Relaxed structures: P63/mmc Tb(0001) on P63/mmc Dy(0001)

7 cells of Tb(0001) on 7 of Dy(0001), with [4-510] along [5-4-10]; the film is strained by −0.4% and −0.4% in the plane and +0.4% along its normal. The learned potential PET-MAD placed the film on the substrate, for up to three pairs of terminations. DFT then relaxed up to 6 Å on each side of the interface, with the rest of the substrate held and the rest of the film rigid, and the same atoms of each slab alone.

The interface (Dy35Tb35), relaxed in r2SCAN+rVV10:
70
Lattice="-1.8099 9.4047 0 -7.2398 -6.2698 0 0 0 40.32" pbc="T T F"
Dy -7.24 -2.103 7.311
Dy -3.62 -2.103 7.311
Dy -5.43 1.032 7.311
Dy -1.81 1.032 7.311
Dy -7.24 4.167 7.311
Dy -3.62 4.167 7.311
Dy -1.81 7.302 7.311
Dy -7.239 -4.183 10.055
Dy -5.429 -1.048 10.055
Dy -1.809 -1.048 10.055
Dy -7.239 2.087 10.055
Dy -3.619 2.087 10.055
Dy -5.429 5.222 10.055
Dy -1.809 5.222 10.055
Dy -7.24 -2.09 12.914
Dy -3.62 -2.09 12.914
Dy -5.43 1.045 12.914
Dy -1.81 1.045 12.914
Dy -7.24 4.18 12.914
Dy -3.62 4.18 12.914
Dy -1.81 7.315 12.914
Dy -7.268 -4.202 15.73
Dy -5.422 -1.053 15.718
Dy -1.762 -1.08 15.732
Dy -7.22 2.118 15.728
Dy -3.622 2.064 15.7
Dy -5.424 5.234 15.698
Dy -1.794 5.205 15.699
Dy -3.627 4.172 18.377
Dy -7.214 -2.169 18.498
Dy -3.533 -2.035 18.504
Dy -1.856 0.965 18.503
Dy -5.498 1.058 18.505
Dy -7.264 4.284 18.501
Dy -1.687 7.277 18.505
Tb -4.659 -3.004 21.438
Tb -7.425 -0.616 21.415
Tb -3.99 0.618 21.411
Tb -0.61 2.029 21.414
Tb -6.887 2.764 21.423
Tb -3.146 7.858 21.42
Tb -3.518 4.242 21.551
Tb -5.856 -4.633 24.218
Tb -5.348 -0.999 24.221
Tb -1.983 0.377 24.219
Tb -8.25 1.228 24.213
Tb -4.835 2.563 24.241
Tb -1.452 3.929 24.242
Tb -4.341 6.164 24.242
Tb -4.559 -2.933 27.04
Tb -7.403 -0.694 27.04
Tb -4.042 0.65 27.04
Tb -0.68 1.994 27.04
Tb -6.886 2.889 27.04
Tb -3.525 4.233 27.04
Tb -3.007 7.816 27.04
Tb -5.846 -4.579 29.909
Tb -5.329 -0.996 29.909
Tb -1.968 0.347 29.909
Tb -8.174 1.243 29.909
Tb -4.812 2.586 29.909
Tb -1.451 3.93 29.909
Tb -4.295 6.169 29.909
Tb -4.546 -2.939 32.653
Tb -7.391 -0.7 32.653
Tb -4.029 0.643 32.653
Tb -0.668 1.987 32.653
Tb -6.874 2.882 32.653
Tb -3.512 4.226 32.653
Tb -2.995 7.809 32.653

The strained slab of P63/mmc Tb(0001) alone (Tb35), relaxed in r2SCAN+rVV10:
35
Lattice="-1.8099 9.4047 0 -7.2398 -6.2698 0 0 0 25.6" pbc="T T F"
Tb -4.572 -2.938 7.186
Tb -7.416 -0.699 7.186
Tb -4.055 0.644 7.186
Tb -0.693 1.988 7.186
Tb -6.899 2.883 7.186
Tb -3.538 4.227 7.186
Tb -3.021 7.81 7.186
Tb -5.865 -4.572 9.933
Tb -5.348 -0.989 9.933
Tb -1.987 0.354 9.933
Tb -8.192 1.25 9.933
Tb -4.831 2.594 9.933
Tb -1.47 3.937 9.933
Tb -4.314 6.176 9.933
Tb -4.574 -2.926 12.8
Tb -7.418 -0.687 12.8
Tb -4.057 0.657 12.8
Tb -0.695 2 12.8
Tb -6.901 2.896 12.8
Tb -3.54 4.239 12.8
Tb -3.022 7.822 12.8
Tb -5.862 -4.572 15.67
Tb -5.345 -0.99 15.67
Tb -1.983 0.354 15.67
Tb -8.189 1.249 15.67
Tb -4.827 2.593 15.67
Tb -1.466 3.937 15.67
Tb -4.31 6.176 15.67
Tb -4.562 -2.933 18.414
Tb -7.406 -0.694 18.414
Tb -4.045 0.65 18.414
Tb -0.683 1.993 18.414
Tb -6.889 2.889 18.414
Tb -3.527 4.233 18.414
Tb -3.01 7.815 18.414
